Relaxed structures: Cmcm CaAg(010) on Fm-3m Cu(110)

4 cells of CaAg(010) on 8 of Cu(110), with [101] along [1-1-1]; the film is strained by +0.4% and −4.0% in the plane and +1.8% along its normal. The learned potential PET-MAD placed the film on the substrate, for up to three pairs of terminations. DFT then relaxed up to 6 Å on each side of the interface, with the rest of the substrate held and the rest of the film rigid, and the same atoms of each slab alone.

The interface (24 Ag, 24 Ca and 80 Cu atoms), relaxed in r2SCAN+rVV10:
128
Lattice="5.0479 3.5694 0 -5.0479 10.7081 0 0 0 40.96" pbc="T T F"
Cu 1.266 1.783 6.702
Cu -1.258 5.352 6.702
Cu 1.266 5.352 6.702
Cu 3.789 5.352 6.702
Cu -3.782 8.922 6.702
Cu -1.258 8.921 6.702
Cu 1.266 8.921 6.702
Cu -1.258 12.491 6.702
Cu 0.004 3.568 7.837
Cu 2.528 3.568 7.837
Cu -2.52 7.137 7.837
Cu 0.004 7.137 7.837
Cu 2.528 7.137 7.837
Cu -5.044 10.706 7.837
Cu -2.52 10.706 7.837
Cu 0.004 10.706 7.837
Cu 1.267 1.785 9.134
Cu -1.257 5.354 9.134
Cu 1.267 5.354 9.134
Cu 3.791 5.354 9.134
Cu -3.781 8.924 9.134
Cu -1.257 8.924 9.134
Cu 1.267 8.924 9.134
Cu -1.257 12.493 9.134
Cu 0.001 0 10.369
Cu 0.001 3.569 10.369
Cu 2.525 3.569 10.369
Cu -2.523 7.139 10.369
Cu 0.001 7.139 10.369
Cu 2.525 7.139 10.369
Cu -2.523 10.708 10.369
Cu 0.001 10.708 10.369
Cu 1.262 1.785 11.608
Cu -1.262 5.354 11.608
Cu 1.262 5.354 11.608
Cu 3.786 5.354 11.608
Cu -3.786 8.924 11.608
Cu -1.262 8.924 11.608
Cu 1.262 8.924 11.608
Cu -1.262 12.493 11.608
Cu -2.515 7.113 12.849
Cu -2.536 10.733 12.847
Cu -0.002 10.708 12.825
Cu -0.012 0.028 12.871
Cu -0.002 3.571 12.913
Cu 2.517 3.58 12.904
Cu 0.009 7.112 12.873
Cu 2.527 7.13 12.904
Cu -3.798 8.925 14.042
Cu -1.257 8.921 14.043
Cu 1.285 8.919 14.124
Cu -1.293 12.499 14.122
Cu 1.232 1.811 14.188
Cu -1.24 5.331 14.191
Cu 1.269 5.339 14.195
Cu 3.77 5.372 14.194
Cu 4.982 3.556 15.349
Cu -2.459 7.168 15.315
Cu -2.599 10.681 15.306
Cu -0.006 10.709 15.25
Cu 0.054 7.155 15.356
Cu -0.007 3.57 15.535
Cu 2.483 3.553 15.462
Cu 2.552 7.157 15.461
Cu -3.895 8.828 16.452
Cu -1.166 9.024 16.455
Cu 1.415 9.079 16.649
Cu -1.434 12.341 16.646
Cu 1.171 1.663 16.825
Cu 3.761 5.299 16.782
Cu 1.267 5.407 16.783
Cu -1.191 5.481 16.832
Cu -2.422 7.517 17.785
Cu 0.07 7.47 17.766
Cu -2.642 10.35 17.765
Cu -0.01 10.716 17.798
Cu -0.093 13.953 17.754
Cu 2.443 3.499 17.946
Cu 2.584 7.204 17.94
Cu -0.011 3.566 18.054
Ca 4.398 4.789 19.83
Ca 0.643 5.899 19.826
Ag -3.921 9.142 19.803
Ca 1.722 9.574 19.774
Ca -1.761 11.794 19.804
Ag -1.142 8.614 19.897
Ag 1.552 3.271 20.495
Ag -1.559 3.86 20.485
Ag 0.01 10.717 22.042
Ag 1.269 0.952 22.223
Ag -1.333 6.246 22.18
Ag 2.525 5.362 22.269
Ca -2.545 8.955 22.745
Ca 3.811 2.694 22.991
Ca 1.197 8.021 22.98
Ca -0.018 3.603 23.094
Ca 1.239 0.908 25.42
Ca 2.501 5.37 25.42
Ca -1.285 6.262 25.42
Ca -0.023 10.724 25.42
Ag 3.764 2.692 26.222
Ag -0.022 3.585 26.222
Ag 1.24 8.047 26.222
Ag -2.546 8.939 26.222
Ag 4.395 4.923 27.898
Ag 0.609 5.816 27.898
Ag 1.871 10.277 27.898
Ag -1.915 11.17 27.898
Ca 1.871 3.139 28.7
Ca 3.133 7.6 28.7
Ca -0.653 8.493 28.7
Ca 0.609 12.954 28.7
Ca 4.39 4.923 31.12
Ca 0.604 5.816 31.12
Ca 1.866 10.278 31.12
Ca -1.92 11.17 31.12
Ag 1.871 3.14 31.912
Ag 3.133 7.602 31.912
Ag -0.653 8.494 31.912
Ag 0.609 12.956 31.912
Ag 1.237 0.912 33.554
Ag 2.499 5.373 33.554
Ag -1.286 6.266 33.554
Ag -0.025 10.727 33.554
Ca 3.765 2.695 34.368
Ca -0.021 3.587 34.368
Ca 1.241 8.049 34.368
Ca -2.545 8.941 34.368

The strained slab of Cmcm CaAg(010) alone (24 Ag and 24 Ca atoms), relaxed in r2SCAN+rVV10:
48
Lattice="5.0479 3.5694 0 -5.0479 10.7081 0 0 0 28" pbc="T T F"
Ca 4.388 4.927 6.692
Ca 0.603 5.82 6.692
Ca 1.865 10.281 6.692
Ca -1.921 11.174 6.692
Ag 1.861 3.144 7.505
Ag 3.123 7.605 7.505
Ag -0.663 8.498 7.505
Ag 0.599 12.96 7.505
Ag 1.232 0.913 9.148
Ag 2.494 5.375 9.148
Ag -1.292 6.267 9.148
Ag -0.03 10.729 9.148
Ca 3.754 2.697 9.94
Ca -0.032 3.59 9.94
Ca 1.23 8.052 9.94
Ca -2.556 8.944 9.94
Ca 1.234 0.913 12.361
Ca 2.496 5.375 12.361
Ca -1.29 6.267 12.361
Ca -0.028 10.729 12.361
Ag 3.759 2.697 13.162
Ag -0.027 3.59 13.162
Ag 1.235 8.052 13.162
Ag -2.551 8.944 13.162
Ag 4.39 4.928 14.839
Ag 0.605 5.821 14.839
Ag 1.866 10.282 14.839
Ag -1.919 11.175 14.839
Ca 1.866 3.143 15.64
Ca 3.128 7.605 15.64
Ca -0.658 8.498 15.64
Ca 0.604 12.959 15.64
Ca 4.386 4.928 18.06
Ca 0.6 5.821 18.06
Ca 1.862 10.283 18.06
Ca -1.924 11.175 18.06
Ag 1.867 3.145 18.852
Ag 3.129 7.607 18.852
Ag -0.657 8.499 18.852
Ag 0.605 12.961 18.852
Ag 1.233 0.917 20.494
Ag 2.495 5.378 20.494
Ag -1.291 6.271 20.494
Ag -0.029 10.732 20.494
Ca 3.76 2.7 21.308
Ca -0.026 3.592 21.308
Ca 1.236 8.054 21.308
Ca -2.55 8.946 21.308
